Relaxed structures from a DFT study of As on N's site at the threading screw (c-type) dislocation in GaN (P63mc)

They can include metastable forms and reference structures, such as a clean host or a free molecule. Learned potentials proposed many of the starting structures, and made any amorphous part.

The defect in the dipole's cell (AsGa336N335, charge +2), relaxed in r2SCAN:
672
Lattice="17.5781 -19.2567 2.5678 20.6375 19.2567 -2.5087 0 0 10.3674" pbc="T T T"
N 15.395 13.271 -1.387
N 16.972 10.524 -1.34
N 23.312 10.569 -1.304
N 24.896 13.332 -1.292
N 20.14 10.551 -1.244
N 18.549 13.31 -1.184
N 21.722 13.326 -1.159
N 23.295 16.094 -0.988
Ga 13.75 8.679 -0.921
Ga 26.518 8.743 -0.883
N 20.12 16.082 -0.939
Ga 15.353 11.422 -0.798
Ga 15.343 5.94 -0.665
Ga 24.903 6.013 -0.676
Ga 16.943 8.69 -0.686
Ga 23.321 8.739 -0.668
Ga 24.924 11.484 -0.731
Ga 20.133 8.716 -0.6
Ga 18.538 11.452 -0.617
Ga 21.73 11.473 -0.597
Ga 16.942 14.193 -0.564
Ga 18.538 5.959 -0.515
Ga 21.725 5.98 -0.517
Ga 20.133 14.208 -0.454
Ga 23.324 14.223 -0.508
Ga 23.311 3.244 -0.353
N 4.253 3.24 -0.251
Ga 16.949 3.208 -0.336
Ga 20.135 3.223 -0.288
Ga 18.533 16.947 -0.225
Ga 21.715 16.963 -0.218
Ga 12.197 0.459 0.012
Ga 15.38 0.464 -0.018
Ga 18.56 0.467 -0.008
Ga 21.727 0.479 -0.004
N 7.499 3.228 0.054
N 32.819 3.224 0.053
N 9.265 0.388 0.229
Ga 2.642 2.288 0.235
Ga 23.365 -2.278 0.366
Ga 5.833 2.285 0.351
Ga 34.48 2.266 0.418
Ga 13.822 -2.283 0.474
N 9.055 5.945 0.495
N 31.232 5.968 0.502
Ga 26.55 -2.306 0.623
N 29.562 3.213 0.711
N 10.621 8.698 0.688
N 29.658 8.737 0.745
Ga 24.963 -5.046 0.769
N 8.946 -3.143 0.772
Ga 31.273 2.35 0.783
N 10.742 3.21 0.799
N 7.429 -5.921 0.918
Ga 12.242 -5.018 0.905
Ga 10.633 -2.241 0.932
Ga 9.054 2.381 0.866
Ga 7.397 5.027 0.868
Ga 32.891 5.056 0.882
N 28.058 5.981 0.945
N 12.223 5.94 0.964
N 13.792 8.693 1.034
Ga 10.652 -7.761 1.144
Ga 26.551 -7.826 1.073
Ga 8.986 7.77 1.143
N 26.482 8.742 1.072
Ga 28.113 -5.109 1.188
N 31.41 -3.249 1.165
N 15.386 11.442 1.156
N 24.896 11.502 1.224
N 5.814 -3.162 1.314
N 26.429 3.25 1.338
Ga 29.704 5.063 1.345
N 15.37 5.917 1.291
N 24.879 5.987 1.277
N 16.961 8.687 1.267
N 23.303 8.735 1.285
N 18.549 11.464 1.336
Ga 29.737 -7.83 1.443
Ga 9.063 -4.978 1.361
As 29.533 -0.144 1.374
N 13.799 3.134 1.429
Ga 10.584 5.017 1.384
N 18.547 5.934 1.439
N 21.719 5.955 1.437
N 20.133 8.71 1.353
N 21.72 11.486 1.356
N 16.973 14.22 1.389
N 23.307 14.255 1.447
Ga 7.478 -7.761 1.5
N 34.521 -3.176 1.536
Ga 29.702 -2.521 1.498
Ga 12.163 7.777 1.531
N 20.134 14.237 1.499
N 16.967 3.164 1.62
N 23.305 3.197 1.601
Ga 28.113 7.83 1.555
Ga 13.756 10.524 1.646
Ga 31.345 -5.115 1.695
N 7.165 -0.37 1.658
N 27.824 0.513 1.683
N 20.141 3.182 1.666
Ga 26.522 10.581 1.718
N 18.547 16.992 1.729
N 21.714 17.002 1.736
Ga 5.878 -5.026 1.784
N 4.17 -0.391 1.806
Ga 26.497 5.119 1.829
Ga 15.346 7.775 1.834
Ga 15.369 13.248 1.849
Ga 7.399 -2.251 1.885
N 1.037 -0.412 1.86
N 32.928 -0.381 1.902
N 36.099 -0.419 1.937
N 15.408 0.393 1.937
N 18.575 0.418 1.947
N 24.887 0.424 1.916
Ga 28.027 2.415 1.898
Ga 13.75 5.021 1.86
Ga 24.917 7.84 1.851
Ga 16.95 10.521 1.892
Ga 23.329 10.572 1.927
Ga 24.93 13.325 1.937
N 12.248 0.287 1.967
N 21.739 0.428 1.95
Ga 12.227 2.216 2.044
Ga 18.541 7.789 1.992
Ga 21.731 7.812 1.998
Ga 20.139 10.547 1.987
Ga 18.547 13.279 2.045
Ga 16.945 5.038 2.089
Ga 23.319 5.075 2.079
Ga 21.735 13.304 2.071
Ga 4.255 -2.279 2.188
N 20.201 -2.329 2.247
Ga 32.919 -2.313 2.181
N 2.626 2.351 2.191
Ga 20.135 5.054 2.154
Ga 23.328 16.058 2.239
N 15.402 -16.027 2.327
N 18.615 -16.022 2.258
N 17.012 -2.339 2.267
N 23.398 -2.327 2.324
Ga 8.807 0.343 2.304
Ga 15.375 2.285 2.307
Ga 24.89 2.329 2.266
N 5.81 2.38 2.3
Ga 20.137 16.037 2.289
N 13.834 -2.363 2.425
Ga 18.551 2.298 2.385
Ga 21.725 2.312 2.382
N 34.463 2.346 2.379
N 17.007 -13.288 2.511
N 20.216 -13.285 2.51
N 18.612 -5.074 2.475
N 21.809 -5.07 2.521
N 18.612 -10.549 2.605
N 17.013 -7.813 2.626
N 20.214 -7.81 2.609
N 15.418 -5.081 2.578
N 26.62 -2.328 2.581
Ga 2.617 0.463 2.593
Ga 5.724 0.474 2.582
N 13.801 -13.282 2.673
N 23.429 -13.292 2.687
N 15.408 -10.548 2.689
N 21.818 -10.549 2.678
N 23.414 -7.807 2.745
N 25.007 -5.06 2.723
Ga 13.841 -0.461 2.744
Ga 16.993 -0.456 2.688
Ga 20.154 -0.45 2.688
Ga 23.304 -0.438 2.707
Ga 26.411 -0.436 2.745
Ga 34.558 0.446 2.713
Ga 37.689 0.454 2.681
N 31.293 2.459 2.745
Ga 17.031 -16.973 2.815
N 13.813 -7.815 2.795
N 8.969 2.27 2.823
N 7.425 5.058 2.821
N 32.867 5.111 2.835
N 25.019 -10.555 2.909
N 12.202 -10.535 2.92
N 12.231 -5.09 2.857
N 10.678 -2.422 2.892
Ga 31.596 0.615 2.852
N 26.604 -7.8 3.029
Ga 18.605 -3.206 2.966
Ga 21.783 -3.201 2.999
Ga 4.212 3.213 2.976
Ga 15.431 -14.219 3.143
Ga 18.616 -14.219 3.065
Ga 21.799 -14.222 3.146
N 10.61 -7.768 3.101
N 28.202 -5.044 3.147
Ga 15.438 -3.211 3.059
Ga 10.717 -0.536 3.101
N 9.033 7.763 3.1
Ga 17.022 -11.466 3.242
Ga 20.205 -11.467 3.238
Ga 17.024 -5.961 3.198
Ga 20.201 -5.958 3.173
Ga 24.968 -3.188 3.168
Ga 15.433 -8.713 3.343
Ga 18.614 -8.713 3.253
Ga 21.795 -8.713 3.316
Ga 23.38 -5.955 3.298
N 9.01 -4.989 3.321
Ga 7.382 3.177 3.267
Ga 32.946 3.261 3.284
N 10.629 4.967 3.345
N 29.643 5.052 3.301
Ga 13.837 -11.452 3.4
Ga 23.386 -11.473 3.397
N 29.784 -7.802 3.4
Ga 13.852 -5.97 3.381
Ga 12.3 -3.239 3.359
Ga 24.972 -8.721 3.531
N 7.433 -7.749 3.457
N 29.918 -2.386 3.472
N 12.205 7.748 3.488
N 28.069 7.808 3.511
Ga 12.241 -8.694 3.575
Ga 26.549 -5.96 3.601
N 31.404 -5.076 3.648
N 13.79 10.525 3.6
Ga 10.654 -11.448 3.697
Ga 10.655 -5.926 3.725
N 5.844 -4.977 3.741
Ga 28.172 -3.213 3.705
Ga 8.981 5.918 3.72
Ga 31.303 5.973 3.728
N 26.487 10.572 3.673
N 7.429 -2.169 3.844
N 27.982 2.309 3.83
N 13.797 4.982 3.817
N 26.462 5.066 3.782
N 15.378 7.761 3.789
N 24.893 7.816 3.804
N 16.964 10.535 3.845
N 15.374 13.304 3.8
Ga 9.065 -8.681 3.906
Ga 28.148 -8.727 3.864
Ga 29.661 3.249 3.925
N 18.552 7.779 3.945
Ga 10.572 8.686 3.916
N 20.137 10.554 3.94
N 23.311 10.57 3.88
N 24.895 13.333 3.892
Ga 29.743 -5.984 4.037
Ga 9.08 -3.161 3.977
N 12.242 2.173 3.989
Ga 10.565 3.132 3.992
N 16.967 5.009 4.043
N 23.305 5.044 4.032
N 21.724 7.798 3.951
Ga 29.704 8.737 3.973
N 18.544 13.312 4
N 21.72 13.327 4.025
Ga 7.479 -5.922 4.146
N 32.985 -2.279 4.13
N 4.255 -2.231 4.144
N 20.139 5.027 4.107
N 24.877 2.288 4.218
Ga 12.154 5.923 4.191
Ga 28.106 5.997 4.176
N 20.117 16.083 4.245
N 23.293 16.094 4.196
N 15.383 2.244 4.261
N 18.557 2.263 4.339
N 21.726 2.274 4.336
Ga 13.749 8.687 4.262
Ga 26.517 8.744 4.301
Ga 31.381 -3.304 4.411
Ga 29.852 -0.704 4.373
Ga 15.344 11.442 4.384
Ga 5.899 -3.172 4.539
N 2.651 0.502 4.545
N 5.852 0.536 4.514
Ga 15.342 5.943 4.518
Ga 24.907 6.009 4.51
Ga 16.939 8.697 4.497
Ga 23.321 8.739 4.517
Ga 24.923 11.484 4.453
N 16.974 -0.493 4.643
N 20.153 -0.485 4.641
N 37.688 0.494 4.634
Ga 26.48 3.289 4.576
Ga 20.131 8.718 4.584
Ga 18.536 11.455 4.567
Ga 21.729 11.473 4.588
Ga 16.938 14.197 4.621
N 13.775 -0.511 4.699
N 23.311 -0.48 4.66
N 26.415 -0.46 4.691
N 31.372 0.39 4.748
N 34.526 0.487 4.666
Ga 13.741 3.195 4.652
Ga 18.536 5.962 4.668
Ga 21.724 5.983 4.667
Ga 20.13 14.21 4.729
Ga 23.323 14.224 4.676
N 17.017 -16.917 4.772
Ga 34.538 -3.25 4.76
Ga 28.001 0.559 4.844
Ga 16.948 3.21 4.847
Ga 23.311 3.251 4.829
N 18.596 -3.229 4.921
Ga 7.51 -0.403 4.897
N 4.254 3.24 4.932
Ga 20.134 3.226 4.896
N 18.61 -14.174 5.019
N 15.39 -3.233 5.014
N 21.8 -3.227 4.955
Ga 4.267 -0.449 5.04
Ga 18.529 16.949 4.959
Ga 21.712 16.963 4.966
N 15.413 -14.176 5.098
N 21.805 -14.167 5.098
N 20.21 -5.967 5.126
N 25.01 -3.223 5.126
Ga 1.075 -0.463 5.091
Ga 32.986 -0.542 5.134
N 10.464 -0.407 5.081
N 17.009 -11.439 5.195
N 20.211 -11.438 5.191
N 18.61 -8.703 5.206
N 17.005 -5.966 5.151
Ga 36.123 -0.481 5.168
Ga 12.196 0.46 5.196
Ga 15.38 0.465 5.166
Ga 18.558 0.469 5.176
Ga 21.723 0.483 5.182
Ga 24.861 0.522 5.154
N 7.499 3.227 5.237
N 32.849 3.238 5.238
N 15.407 -8.699 5.296
N 21.815 -8.707 5.269
N 13.795 -5.96 5.336
N 23.417 -5.968 5.254
N 12.165 -3.205 5.322
N 23.412 -11.451 5.35
N 13.812 -11.427 5.353
N 9.265 0.387 5.413
Ga 2.644 2.288 5.419
Ga 18.619 -16.046 5.486
N 12.2 -8.695 5.53
N 25.015 -8.722 5.485
Ga 17.002 -2.285 5.497
Ga 20.185 -2.282 5.475
Ga 23.367 -2.27 5.546
Ga 5.834 2.284 5.534
Ga 15.449 -16.049 5.553
N 26.616 -5.962 5.556
Ga 34.495 2.267 5.608
Ga 17.027 -13.294 5.741
Ga 20.203 -13.294 5.74
N 10.611 -11.451 5.653
N 10.589 -5.93 5.684
Ga 18.607 -5.036 5.705
N 28.258 -3.171 5.66
Ga 13.822 -2.283 5.658
N 9.054 5.944 5.678
N 31.241 5.971 5.687
Ga 18.614 -10.541 5.836
N 28.198 -8.733 5.82
Ga 20.204 -7.79 5.84
Ga 15.424 -5.036 5.808
Ga 21.79 -5.036 5.75
Ga 26.547 -2.269 5.775
Ga 13.86 -13.272 5.902
Ga 23.382 -13.306 5.913
Ga 15.435 -10.533 5.92
Ga 21.796 -10.546 5.908
N 9.02 -8.691 5.862
Ga 17.021 -7.787 5.858
Ga 31.298 2.348 5.924
N 29.601 3.224 5.873
N 10.62 8.694 5.872
N 29.659 8.736 5.929
Ga 13.835 -7.783 6.026
Ga 23.387 -7.796 5.975
N 29.79 -5.961 5.99
Ga 24.967 -5.033 5.956
N 8.946 -3.143 5.956
Ga 9.054 2.38 6.05
N 10.742 3.209 5.983
Ga 24.979 -10.564 6.137
Ga 12.246 -10.528 6.148
N 7.429 -5.92 6.102
Ga 12.243 -5.018 6.088
Ga 10.633 -2.24 6.116
Ga 7.396 5.026 6.051
Ga 32.898 5.057 6.072
N 12.223 5.938 6.147
N 28.07 5.973 6.131
N 13.793 8.69 6.217
Ga 10.652 -7.759 6.328
Ga 26.563 -7.802 6.255
Ga 8.985 7.767 6.326
N 26.485 8.737 6.256
N 15.387 11.437 6.336
Ga 28.142 -5.028 6.358
N 31.349 -3.151 6.36
N 24.898 11.5 6.407
Ga 9.063 -4.978 6.545
N 5.814 -3.162 6.497
N 26.492 3.189 6.531
Ga 29.718 5.057 6.528
N 15.372 5.916 6.474
N 24.898 5.965 6.463
N 16.963 8.684 6.45
N 20.136 8.707 6.537
N 23.31 8.727 6.47
N 18.551 11.462 6.52
N 21.722 11.483 6.54
Ga 29.736 -7.808 6.627
N 13.8 3.133 6.612
Ga 10.584 5.016 6.567
N 18.55 5.932 6.622
N 21.727 5.949 6.621
N 16.973 14.219 6.575
N 23.307 14.254 6.63
Ga 7.477 -7.76 6.684
N 34.518 -3.174 6.717
Ga 12.163 7.774 6.714
Ga 28.115 7.824 6.738
N 20.135 14.236 6.682
Ga 29.694 -2.246 6.79
N 7.164 -0.37 6.842
N 16.97 3.163 6.804
N 23.329 3.186 6.787
Ga 13.757 10.52 6.828
Ga 31.319 -5.054 6.87
N 28.188 0.388 6.874
N 20.15 3.179 6.851
Ga 26.522 10.577 6.901
N 18.546 16.99 6.912
N 21.713 17.002 6.92
Ga 5.877 -5.026 6.968
N 1.032 -0.411 7.045
N 4.168 -0.391 6.99
Ga 28.125 2.327 7.009
Ga 13.751 5.02 7.044
Ga 26.522 5.082 7.001
Ga 15.347 7.773 7.018
Ga 24.925 7.826 7.032
Ga 15.372 13.241 7.026
Ga 7.399 -2.251 7.069
N 32.922 -0.393 7.082
N 36.085 -0.416 7.124
N 15.411 0.392 7.121
N 18.582 0.417 7.131
N 21.761 0.424 7.137
N 24.944 0.418 7.11
Ga 16.952 10.518 7.074
Ga 23.332 10.567 7.11
Ga 24.93 13.324 7.12
N 12.249 0.287 7.151
Ga 12.228 2.215 7.229
Ga 18.543 7.787 7.176
Ga 21.735 7.808 7.181
Ga 20.141 10.545 7.171
Ga 18.548 13.278 7.229
N 29.432 -0.27 7.303
Ga 16.947 5.037 7.273
Ga 20.139 5.051 7.338
Ga 23.33 5.066 7.262
Ga 21.736 13.303 7.254
N 18.619 -16.021 7.441
Ga 4.254 -2.278 7.372
N 20.204 -2.329 7.43
Ga 32.916 -2.315 7.366
N 2.624 2.35 7.375
Ga 23.328 16.058 7.423
N 15.411 -16.025 7.51
N 17.014 -2.339 7.451
N 23.404 -2.33 7.504
Ga 8.807 0.342 7.488
Ga 15.377 2.284 7.491
Ga 24.924 2.319 7.453
N 5.809 2.379 7.483
Ga 20.137 16.037 7.472
N 13.835 -2.363 7.609
Ga 18.556 2.297 7.569
Ga 21.739 2.308 7.565
N 34.456 2.339 7.566
N 17.009 -13.286 7.695
N 20.217 -13.285 7.694
N 18.612 -5.073 7.658
N 21.809 -5.069 7.704
N 26.63 -2.367 7.746
N 18.612 -10.548 7.789
N 17.013 -7.812 7.81
N 20.213 -7.81 7.793
N 15.418 -5.081 7.761
Ga 26.516 -0.456 7.846
Ga 2.614 0.462 7.777
Ga 5.723 0.474 7.766
N 13.806 -13.278 7.858
N 23.428 -13.294 7.87
N 15.41 -10.546 7.873
N 21.817 -10.55 7.862
N 23.412 -7.809 7.929
N 25.003 -5.063 7.911
Ga 13.842 -0.461 7.928
Ga 16.997 -0.456 7.872
Ga 20.166 -0.45 7.871
Ga 23.337 -0.442 7.888
Ga 34.531 0.443 7.908
Ga 37.68 0.454 7.865
Ga 31.458 0.553 7.889
N 31.259 2.422 7.885
Ga 17.036 -16.972 8
N 13.814 -7.814 7.979
N 12.231 -5.09 8.04
N 8.968 2.269 8.006
N 7.424 5.056 8.004
N 32.858 5.084 8.026
N 25.016 -10.561 8.091
N 12.205 -10.533 8.104
Ga 18.607 -3.205 8.15
N 10.678 -2.422 8.076
Ga 18.618 -14.219 8.249
N 26.599 -7.816 8.208
Ga 15.439 -3.211 8.242
Ga 21.787 -3.199 8.182
Ga 4.21 3.211 8.159
Ga 15.435 -14.217 8.327
Ga 21.799 -14.223 8.329
N 10.61 -7.768 8.284
N 28.194 -5.088 8.312
Ga 10.718 -0.536 8.284
N 9.03 7.758 8.284
Ga 17.023 -11.465 8.426
Ga 20.205 -11.467 8.422
Ga 18.614 -8.713 8.437
Ga 17.025 -5.96 8.381
Ga 20.201 -5.957 8.356
Ga 24.974 -3.186 8.351
Ga 15.434 -8.712 8.527
Ga 21.793 -8.715 8.499
Ga 23.377 -5.957 8.482
N 9.009 -4.989 8.505
Ga 12.301 -3.239 8.542
Ga 7.381 3.176 8.45
Ga 32.91 3.217 8.458
N 10.629 4.965 8.528
N 29.641 5.035 8.49
Ga 13.839 -11.451 8.584
Ga 23.384 -11.476 8.58
N 7.433 -7.751 8.641
N 29.784 -7.811 8.583
Ga 13.852 -5.97 8.564
Ga 24.968 -8.728 8.712
N 29.878 -2.467 8.739
N 12.205 7.743 8.672
N 28.071 7.805 8.694
Ga 12.242 -8.693 8.758
Ga 26.541 -5.981 8.774
N 31.405 -5.09 8.819
N 13.795 10.513 8.784
Ga 10.657 -11.447 8.88
Ga 10.655 -5.926 8.909
N 5.844 -4.978 8.925
Ga 28.141 -3.283 8.888
Ga 8.98 5.915 8.903
Ga 31.301 5.964 8.911
N 26.488 10.571 8.856
Ga 28.146 -8.732 9.046
N 7.429 -2.17 9.027
N 27.974 2.305 8.983
N 13.798 4.98 9.001
N 26.461 5.069 8.955
N 15.38 7.756 8.973
N 24.894 7.816 8.985
Ga 9.065 -8.682 9.09
Ga 29.668 3.231 9.111
N 18.556 7.774 9.128
N 21.726 7.795 9.134
Ga 10.571 8.678 9.1
Ga 29.744 -5.995 9.217
Ga 9.08 -3.161 9.16
N 12.242 2.172 9.173
Ga 10.565 3.13 9.175
N 16.968 5.007 9.226
N 23.308 5.037 9.216
Ga 29.705 8.735 9.157
Ga 7.479 -5.923 9.33
N 32.984 -2.286 9.312
N 4.255 -2.232 9.327
Ga 29.754 -0.673 9.293
N 20.141 5.024 9.291
N 15.383 2.243 9.444
N 24.884 2.274 9.408
Ga 12.154 5.919 9.375
Ga 28.106 5.996 9.358
N 18.558 2.261 9.522
N 21.728 2.27 9.518
Ga 31.398 -3.33 9.591
Ga 5.899 -3.173 9.723
N 2.649 0.502 9.729
N 5.851 0.536 9.698
N 16.975 -0.494 9.826
N 20.156 -0.487 9.824
N 23.316 -0.491 9.839
N 26.437 -0.517 9.801
N 31.344 0.364 9.808
N 37.681 0.492 9.817
Ga 13.741 3.193 9.835
Ga 26.461 3.317 9.753
Ga 34.536 -3.248 9.945
N 13.775 -0.511 9.883
N 34.509 0.481 9.859
N 17.013 -16.918 9.957
N 18.596 -3.23 10.104
N 21.799 -3.23 10.138
Ga 7.51 -0.402 10.081
Ga 27.818 0.709 10.055
N 18.608 -14.175 10.203
N 15.39 -3.234 10.198
Ga 4.266 -0.449 10.224
N 15.41 -14.18 10.282
N 21.803 -14.169 10.282
N 17.003 -5.968 10.335
N 20.208 -5.968 10.31
N 25.009 -3.229 10.315
Ga 1.072 -0.463 10.273
Ga 32.933 -0.524 10.282
Ga 36.113 -0.482 10.348
N 10.464 -0.407 10.264
Ga 24.869 0.494 10.326
N 17.008 -11.441 10.379
N 20.209 -11.44 10.374
N 18.609 -8.705 10.389
N 23.41 -5.973 10.438
N 23.408 -11.456 10.534
N 13.808 -11.437 10.538
N 15.405 -8.702 10.48
N 21.811 -8.71 10.453
N 13.794 -5.962 10.52
N 12.165 -3.205 10.505
Ga 15.44 -16.052 10.738
Ga 18.616 -16.047 10.67
N 12.199 -8.698 10.715
N 25.006 -8.736 10.668
N 26.594 -6.003 10.733
Ga 17.002 -2.286 10.68
Ga 20.184 -2.283 10.658
N 10.61 -11.458 10.837
N 28.193 -3.302 10.842
Ga 17.024 -13.297 10.925
Ga 20.201 -13.296 10.924
N 10.589 -5.931 10.868
Ga 18.606 -5.037 10.889
Ga 21.787 -5.038 10.934
Ga 18.612 -10.543 11.02
N 9.021 -8.693 11.045
N 28.194 -8.744 11.004
Ga 17.02 -7.789 11.041
Ga 20.202 -7.792 11.023
Ga 15.424 -5.037 10.992
Ga 13.851 -13.286 11.085
Ga 23.379 -13.309 11.097
Ga 15.432 -10.538 11.103
Ga 21.794 -10.549 11.092
Ga 13.834 -7.785 11.21
Ga 23.383 -7.801 11.158
N 29.79 -5.987 11.177
Ga 24.974 -10.572 11.321
Ga 12.244 -10.533 11.332
